Relaxed structures: amorphous Si61Al39 oxynitride with 61% N

A learned potential made each cell by melting and quenching, and DFT then relaxed it at 0 K.

A cell of the glass, with its volume free (Al17N37O24Si27), relaxed in r2SCAN+rVV10:
105
Lattice="10.4998 0 0 0 10.4998 0 0 0 10.4998" pbc="T T T"
Al 3.309 7.507 0.092
Si 2.183 0.866 0.218
Si 6.529 7.466 0.226
Al 7.464 4.442 0.313
O 4.523 3.504 0.505
N 6.282 5.871 0.54
O 8.992 5.294 0.619
Si 4.77 9.89 0.694
N 5.866 0.711 0.777
Al 9.917 0.461 1.004
Al 7.387 10.366 1.038
O 3.337 6.049 1.075
N 1.939 8.459 1.13
Si 5.516 2.32 1.304
Al 4.87 5.098 1.317
N 7.283 8.518 1.358
O 0.127 1.971 1.488
N 6.856 3.288 1.627
O 2.179 0.575 1.89
O 8.455 0.627 2.217
Si 0.786 7.955 2.333
N 4.364 9.316 2.273
Si 2.707 9.585 2.281
O 4.458 2.038 2.531
Al 2.386 5.406 2.544
N 0.728 6.301 2.497
N 9.924 9.059 2.461
Si 8.328 8.269 2.676
Si 0.449 2.721 2.906
N 2.012 3.536 3.001
Al 7.854 3.464 3.109
N 9.68 3.89 3.112
N 4.262 4.775 3.055
N 8.608 6.72 3.333
Si 3.663 3.189 3.387
Si 9.963 5.565 3.403
N 1.689 8.968 3.642
Al 5.427 8.71 3.707
O 3.091 6.801 3.945
N 7.307 9.204 3.949
Al 8.12 0.495 3.98
N 5.824 6.916 4.01
Al 0.159 10.05 3.99
N 0.285 1.408 4.153
Si 4.517 5.9 4.317
N 7.418 2.125 4.461
N 7.385 4.64 4.508
Si 7.364 6.299 4.509
O 4.405 2.917 4.833
Si 2.75 8.184 4.781
O 0.065 5.605 4.95
N 4.104 9.159 4.959
N 9.272 9.876 5.35
O 2.632 1.043 5.375
Si 5.792 2.295 5.351
Si 1.144 1.726 5.644
Si 7.911 8.704 5.561
Si 7.894 3.53 5.663
O 4.188 5.488 5.814
Si 3.841 0.051 5.907
O 1.278 3.339 5.918
N 5.409 0.776 5.959
N 7.904 7.069 5.994
Si 0.277 4.609 6.197
O 2.13 7.991 6.274
N 6.616 3.027 6.621
N 9.224 3.912 6.661
O 6.87 9.275 6.724
Si 9.529 0.098 6.928
Si 6.582 0.372 7.132
N 0.413 1.028 7.051
O 8.116 0.916 7.243
O 0.943 5.553 7.339
Al 4.525 5.805 7.476
N 3.373 10.141 7.51
O 4.499 7.684 7.6
Si 3.004 8.5 7.594
Al 7.599 6.408 7.75
N 6.17 5.324 7.941
O 9.467 9.325 7.966
Si 6.198 3.598 8.168
Si 9 3.83 8.405
N 4.84 2.615 8.494
Al 5.726 8.677 8.486
O 5.83 10.485 8.535
O 9.069 5.615 8.607
N 3.303 5.212 8.73
Si 1.817 5.938 8.655
Al 4.09 0.933 8.759
Al 0.742 1.682 8.798
N 2.197 7.742 8.943
O 10.259 3.086 9.014
N 7.343 7.877 9.089
N 7.578 3.445 9.204
Al 3.573 3.517 9.419
Si 8.784 8.829 9.374
N 2.352 2.143 9.581
O 0.879 5.624 9.95
Al 1.008 8.808 9.993
N 0.692 0.152 10.104
Si 9.838 6.123 10.064
N 9.927 7.828 10.103
N 5.048 8.349 10.299
O 8.605 10.251 10.265
N 3.507 10.433 10.258

A cell of the glass, with its volume free (Al17N37O24Si27), relaxed in r2SCAN+rVV10:
105
Lattice="10.5507 0 0 0 10.5507 0 0 0 10.5507" pbc="T T T"
Al 4.475 4.337 0.031
Si 0.106 2.183 0.165
O 8.533 9.986 0.227
N 1.112 0.788 0.289
Al 2.89 10.449 0.294
O 9.554 5.268 0.463
Al 2.854 7.029 0.728
O 3.317 8.729 0.937
Si 7.548 8.925 0.994
O 0.223 8.895 1.121
O 8.307 7.51 1.201
N 7.245 1.645 1.316
Al 6.612 3.338 1.26
O 10.108 2.883 1.546
N 4.7 3.581 1.794
Si 9.534 4.392 1.825
O 3.649 0.455 1.89
N 7.847 4.389 2.346
O 2.197 6.743 2.353
Al 4.193 1.936 2.65
Al 3.557 9.28 2.579
N 7.543 9.524 2.588
Si 0.42 9.248 2.699
Al 7.362 0.786 2.882
O 10.112 0.053 3.028
N 0.002 5.156 2.973
O 4.823 6.519 3.091
Al 4.494 4.812 3.212
N 1.921 9.381 3.4
Si 1.585 5.778 3.45
O 9.97 8.027 3.454
Si 8.292 8.464 3.641
N 5.04 9.124 3.621
N 5.686 1.439 3.743
O 2.659 2.004 3.736
Si 7.455 5.29 3.774
N 7.32 7.057 3.874
N 2.787 4.647 3.962
Si 5.558 7.579 4.085
N 8.324 1.532 4.331
N 6.001 4.459 4.388
Al 2.194 0.282 4.466
Si 9.677 0.538 4.548
Al 6.93 2.715 4.528
Si 10.245 4.747 4.589
Si 5.216 10.526 4.601
Si 2.146 3.26 4.71
O 0.501 3.375 4.816
N 8.598 4.619 5.002
N 0.752 6.163 5.144
N 8.88 9.359 5.124
N 3.779 0.16 5.444
N 0.626 0.687 5.364
Al 10.133 7.753 5.355
O 6.407 10.277 5.687
N 5.312 7.283 5.763
Al 5.471 5.419 5.969
N 2.396 2.798 6.343
Si 7.784 9.855 6.397
O 8.974 6.596 6.495
Si 1.302 1.476 6.729
Si 8.284 5.081 6.678
O 4.078 4.801 6.857
Si 1.219 6.466 6.932
N 0.35 8.033 7.035
Si 3.89 0.346 7.137
O 8.525 0.545 7.132
N 6.697 4.969 7.132
Si 5.746 8.189 7.155
N 7.432 8.585 7.449
Si 3.574 3.321 7.468
O 2.652 6.982 7.527
N 2.22 0.283 7.564
N 0.014 2.131 7.576
N 4.546 1.944 7.654
N 0.905 5.047 7.833
Al 9.086 7.775 7.84
N 4.859 9.558 7.85
Al 1.368 9.28 7.952
N 8.847 4.253 8.07
Si 10.401 3.707 8.246
Si 9.543 1.004 8.296
Al 3.835 5.981 8.374
O 5.296 7.08 8.361
Al 7.156 4.519 8.849
O 10.263 10.069 8.772
N 3.274 4.178 9.065
Al 5.459 1.895 9.219
N 6.745 0.624 9.277
Si 1.655 4.771 9.409
O 9.524 7.373 9.433
Si 5.588 9.947 9.396
O 1.76 9.129 9.671
N 9.207 1.725 9.801
N 0.659 3.486 9.775
N 7.186 6.035 9.922
O 4.344 0.438 9.951
N 6.033 3.496 9.955
Si 5.824 7.013 10.001
O 1.756 6.083 10.301
Si 0.417 9.854 10.356
Si 7.868 0.941 10.493
N 4.386 6.21 10.479
Si 8.686 6.522 10.506
N 6.155 8.663 10.466

A cell of the glass, with its volume free (Al16N36O22Si26), relaxed in r2SCAN+rVV10:
100
Lattice="10.4852 0 0 0 10.4852 0 0 0 10.4852" pbc="T T T"
N 5.513 9.167 0.112
O 1.118 8.518 0.331
N 9.938 6.397 0.437
Al 5.691 2.739 0.535
Si 3.794 5.649 0.466
N 4.155 3.894 0.56
N 2.09 5.786 0.605
O 1.693 2.808 0.689
N 4.509 7.066 1.009
O 7.07 1.702 1.127
Si 0.932 7.028 1.09
Si 8.39 6.166 1.216
O 10 0.173 1.31
Si 0.403 1.743 1.282
Al 8.488 2.919 1.421
N 3.607 9.817 1.506
Si 3.122 3.125 1.663
Si 4.768 8.595 1.658
O 1.6 0.727 2.045
N 7.952 4.593 1.971
O 3.958 1.808 2.154
Al 0.507 9.601 2.399
O 8.581 7.203 2.503
N 10.111 2.566 2.557
N 1.117 7.846 2.616
Si 3.141 0.458 2.65
N 2.587 3.858 3.018
N 5.599 8.322 3.023
N 5.189 4.987 3.239
Al 0.862 3.772 3.556
Al 6.926 4.638 3.575
Si 3.688 4.768 3.887
N 0.647 5.504 3.942
O 3.239 6.397 3.9
Al 5.281 6.737 3.917
Si 1.604 6.93 3.967
Si 10.169 1.605 4.113
Si 8.335 7.309 4.117
N 0.087 10.341 4.086
O 7.091 6.248 4.313
N 3.114 10.481 4.251
Si 6.265 9.034 4.371
N 7.906 8.891 4.48
O 5.842 0.068 4.621
N 8.654 1.557 4.826
O 0.846 2.518 4.787
Al 1.576 9.701 5.12
Al 8.902 10.24 5.12
Si 4.406 0.333 5.335
O 6.598 3.591 5.257
O 9.392 6.902 5.272
O 9.166 4.298 5.373
Si 10.221 5.5 5.367
N 1.559 7.857 5.394
O 5.526 7.901 5.41
O 3.895 4.336 5.481
O 4.564 1.903 5.66
Al 8.238 2.932 5.921
Si 5.11 3.354 5.976
N 0.935 5.384 6.629
N 4.305 9.891 6.775
N 1.598 10.407 6.781
Si 1.848 6.968 6.861
N 9.294 10.257 6.88
Al 4.741 8.099 6.977
N 3.526 6.766 7.086
Si 0.227 0.59 7.453
Si 1.087 3.977 7.648
Si 3.027 0.081 7.652
N 0.283 2.347 7.722
N 5.216 3.736 7.69
N 8.101 2.972 7.824
O 3.131 1.635 7.937
Al 3.937 5.264 7.95
O 7.285 5.48 7.984
N 8.866 7.664 8.292
Si 8.975 9.374 8.285
Si 6.832 3.957 8.386
N 1.167 7.511 8.368
O 5.977 7.721 8.414
N 2.569 4.111 8.588
Si 7.454 6.91 8.72
Si 9.545 3.01 8.776
Al 3.972 2.727 8.882
N 10.431 4.534 8.96
Al 10.198 6.511 9.011
N 0.091 10.118 9.005
N 2.91 9.758 9.198
Si 1.383 8.937 9.264
N 7.955 10.2 9.4
O 4.61 5.922 9.485
N 4.906 1.276 10.017
O 6.683 3.704 9.958
Al 1.443 4.384 10.114
Al 9.38 0.402 10.198
Si 5.591 7.361 10.153
Al 6.562 0.286 10.326
N 9.622 2.255 10.413
N 7.199 6.749 10.432
Si 4.065 10.237 10.358
